Relaxed point defects in GaInO3 (C2/m)

Each is one defect in a periodic cell, named by the atoms that it adds and removes. Nearby atoms may have rearranged, and its site needn't be the most stable one. Unless it was free, the lattice is the bulk crystal's, which may come from another functional.

In in place of one O atom (Ga18In19O53, charge +5), loosely relaxed in r2SCAN:
90
Lattice="0 9.6787 0 7.7469 4.8393 -5.8663 -11.7266 0 -5.9264" pbc="T T T"
Ga -5.466 4.839 -10.532
Ga -5.309 8.071 -10.536
Ga -5.306 11.287 -10.535
O -4.479 6.407 -10.299
O -4.476 12.951 -10.299
O -4.455 9.678 -10.118
In -2.298 9.678 -9.969
In -2.494 6.548 -9.692
In -2.491 12.81 -9.695
O -0.352 6.376 -9.263
O -0.209 9.679 -9.28
O -0.351 12.982 -9.264
O -6.759 4.838 -9.212
O -6.669 8.045 -9.232
O -6.668 11.312 -9.234
O -2.546 4.838 -8.395
O -2.444 8.128 -8.347
O -2.445 11.231 -8.35
In -6.507 9.679 -7.895
In -0.275 8.052 -7.787
In -0.274 11.307 -7.789
In -6.876 3.214 -7.727
In -6.874 6.464 -7.728
In -0.369 4.841 -7.608
O 1.76 4.838 -7.459
O 1.81 8.075 -7.385
O 1.811 11.277 -7.389
O -4.73 3.153 -7.326
O -4.727 6.525 -7.327
O -4.61 9.679 -7.151
Ga 2.75 9.676 -7.15
Ga -3.919 4.838 -7.054
Ga 2.657 6.431 -7.114
Ga 2.657 12.923 -7.117
Ga -3.681 8.066 -6.968
Ga -3.682 11.293 -6.97
In -9.223 9.675 -6.597
O -0.845 9.681 -6.597
O -7.513 1.399 -6.434
O -0.608 3.163 -6.371
O -7.213 4.84 -6.44
O -0.613 6.518 -6.37
O -7.509 8.281 -6.434
O 5.729 4.839 -6.344
O 5.896 8.104 -6.34
O 5.901 11.251 -6.339
O 3.211 6.398 -5.377
O 3.365 9.677 -5.435
O 3.204 12.956 -5.378
O -9.786 3.119 -5.33
O -3.286 4.84 -5.348
O -9.787 6.556 -5.332
O -3.095 8.111 -5.241
O -3.093 11.246 -5.243
Ga -0.455 9.685 -4.902
Ga -6.748 1.602 -4.689
Ga -6.619 4.843 -4.706
Ga -6.746 8.082 -4.688
Ga -0.14 3.186 -4.599
Ga -0.141 6.498 -4.6
O -5.774 3.168 -4.499
O -5.773 6.517 -4.499
O -5.822 9.682 -4.494
O 0.717 4.843 -4.347
O 0.709 8.245 -4.281
O 0.71 11.119 -4.277
In 2.989 8.049 -4.187
In 2.988 11.306 -4.187
In -3.596 3.217 -4.031
In 2.832 4.838 -4.002
In -3.597 6.462 -4.03
In -3.767 9.679 -3.995
O -1.435 3.168 -3.261
O -1.434 6.511 -3.26
O -1.212 9.678 -3.15
O 2.71 9.677 -2.76
Ga 0.754 9.675 -2.718
O -3.657 4.838 -2.573
O -3.718 1.592 -2.526
O 2.775 3.163 -2.546
O 2.775 6.513 -2.547
O -3.716 8.086 -2.526
In -1.502 4.838 -1.841
In -1.676 1.634 -1.709
In -1.676 8.043 -1.707
O 0.627 4.836 -1.39
O 0.786 1.375 -1.314
O 0.783 8.295 -1.319
Ga 1.488 3.176 -1.19
Ga 1.487 6.497 -1.192

In in place of one O atom (Ga18In19O53, charge -1), loosely relaxed in r2SCAN:
90
Lattice="0 9.6787 0 7.7469 4.8393 -5.8663 -11.7266 0 -5.9264" pbc="T T T"
Ga -5.43 4.857 -10.545
Ga -5.425 8.046 -10.537
Ga -5.076 11.296 -10.457
O -4.505 6.448 -10.252
O -4.406 9.608 -10.295
O -4.402 12.982 -10.297
In -2.4 6.448 -9.925
In -2.305 9.666 -9.928
In -2.302 12.913 -9.922
O -6.753 4.826 -9.251
O -0.302 6.45 -9.21
O -6.752 8.081 -9.248
O -0.255 9.697 -9.182
O -6.467 11.294 -9.192
O -0.251 12.886 -9.174
O -2.516 4.835 -8.424
O -2.521 8.061 -8.432
O -2.52 11.292 -8.424
In -6.915 3.232 -7.708
In -0.44 4.853 -7.658
In -6.9 6.453 -7.749
In -0.442 8.047 -7.673
In -6.908 9.674 -7.713
In -0.428 11.291 -7.609
O -4.768 3.229 -7.382
O 1.673 4.894 -7.4
O -4.768 6.447 -7.385
O 1.67 8.021 -7.388
O -4.764 9.664 -7.382
Ga 2.593 9.614 -7.173
O 1.725 11.296 -7.229
Ga 2.593 12.981 -7.18
Ga -3.865 4.835 -7.134
Ga -3.86 8.057 -7.132
Ga -3.879 11.286 -7.13
Ga 2.662 6.457 -7.047
O -7.219 1.611 -6.402
O -0.795 3.253 -6.357
O -7.205 4.865 -6.39
O 5.965 4.887 -6.404
O -0.925 6.455 -6.388
O -7.21 8.042 -6.391
O 6.006 8.007 -6.402
O -0.836 9.643 -6.382
O 5.69 11.3 -6.18
O 3.589 9.313 -5.667
O 3.556 13.27 -5.655
O -9.783 3.209 -5.373
O -3.338 4.839 -5.389
O -9.85 6.451 -5.393
O -3.338 8.063 -5.386
O -9.76 9.689 -5.365
O -3.352 11.292 -5.382
O 3.222 6.454 -5.322
In 3.818 11.292 -4.879
Ga -6.685 4.846 -4.651
Ga -0.318 6.461 -4.652
Ga -6.687 8.059 -4.651
Ga -6.714 1.61 -4.649
Ga -0.165 3.315 -4.589
Ga -0.169 9.606 -4.63
O -5.801 3.223 -4.392
O 0.697 4.98 -4.449
O 0.692 7.942 -4.435
O -5.798 9.679 -4.396
O -5.795 6.454 -4.34
In -3.675 3.227 -4.082
In 2.797 4.796 -4.056
In -3.67 6.452 -4.097
In 2.801 8.115 -4.068
In -3.671 9.679 -4.082
In 1.448 11.292 -3.812
O -1.631 3.3 -3.335
O -1.596 6.451 -3.263
O -1.623 9.608 -3.343
O -3.82 4.867 -2.597
O -3.814 8.043 -2.594
O -3.777 1.616 -2.524
O 2.747 6.457 -2.533
O 2.759 3.401 -2.391
O 2.759 9.515 -2.407
In -1.623 1.608 -1.918
In -1.736 4.839 -1.77
In -1.716 8.068 -1.788
O 0.608 1.597 -1.618
O 0.416 4.885 -1.46
O 0.427 8.021 -1.448
Ga 1.413 6.448 -1.252
Ga 1.383 3.306 -1.173
Ga 1.408 9.59 -1.163

In in place of one O atom (Ga18In19O53, charge +4, atomic moments summing to 0.7 μB), loosely relaxed in r2SCAN:
90
Lattice="0 9.6787 0 7.7469 4.8393 -5.8663 -11.7266 0 -5.9264" pbc="T T T"
Ga -5.475 4.836 -10.533
Ga -5.336 8.067 -10.532
Ga -5.335 11.286 -10.532
O -4.496 6.41 -10.293
O -4.494 12.943 -10.291
O -4.473 9.676 -10.143
In -2.325 9.675 -9.987
In -2.467 6.497 -9.771
In -2.464 12.852 -9.773
O -0.319 6.389 -9.259
O -0.228 9.675 -9.291
O -0.319 12.962 -9.261
O -6.776 4.835 -9.211
O -6.693 8.054 -9.228
O -6.693 11.298 -9.228
O -2.53 4.834 -8.392
O -2.45 8.087 -8.399
O -2.451 11.264 -8.4
In -6.55 9.676 -7.854
In -0.29 8.045 -7.8
In -0.289 11.308 -7.801
In -6.884 3.207 -7.713
In -6.883 6.466 -7.714
In -0.375 4.837 -7.621
O 1.758 4.835 -7.447
O 1.795 8.076 -7.37
O 1.796 11.273 -7.374
O -4.734 3.16 -7.326
O -4.732 6.508 -7.327
O -4.607 9.674 -7.206
Ga -3.905 4.834 -7.065
Ga 2.653 6.433 -7.11
Ga 2.731 9.675 -7.124
Ga 2.654 12.917 -7.113
Ga -3.689 8.056 -7.013
Ga -3.689 11.293 -7.012
O -0.861 9.678 -6.605
O -7.456 1.439 -6.445
O -0.61 3.161 -6.372
O -7.215 4.837 -6.436
O -0.615 6.512 -6.371
O -7.453 8.233 -6.445
In -9.301 9.675 -6.432
O 5.694 4.835 -6.341
O 5.836 8.102 -6.332
O 5.841 11.247 -6.332
O -9.82 3.129 -5.368
O 3.187 6.411 -5.365
O -9.822 6.541 -5.37
O 3.313 9.675 -5.391
O 3.181 12.939 -5.366
O -3.285 4.836 -5.35
O -3.111 8.094 -5.276
O -3.108 11.255 -5.277
Ga -0.441 9.681 -4.915
Ga -6.724 1.596 -4.699
Ga -6.625 4.838 -4.705
Ga -6.723 8.08 -4.699
Ga -0.156 3.186 -4.6
Ga -0.157 6.493 -4.6
O -5.77 3.176 -4.476
O -5.769 6.501 -4.475
O -5.794 9.678 -4.489
O 0.708 4.84 -4.348
O 0.704 8.24 -4.291
O 0.704 11.118 -4.288
In 2.971 8.047 -4.142
In 2.971 11.303 -4.142
In -3.605 3.215 -4.038
In 2.826 4.835 -4.005
In -3.605 6.456 -4.038
In -3.723 9.675 -4.01
O -1.46 3.173 -3.269
O -1.46 6.499 -3.269
O -1.266 9.676 -3.195
Ga 0.714 9.675 -2.694
O -3.685 4.836 -2.56
O 2.659 9.675 -2.644
O -3.727 1.592 -2.53
O 2.744 3.163 -2.542
O 2.743 6.508 -2.543
O -3.725 8.079 -2.53
In -1.554 4.835 -1.831
In -1.68 1.633 -1.703
In -1.68 8.038 -1.703
O 0.629 1.435 -1.392
O 0.567 4.833 -1.416
O 0.627 8.233 -1.395
Ga 1.426 3.178 -1.219
Ga 1.424 6.49 -1.22
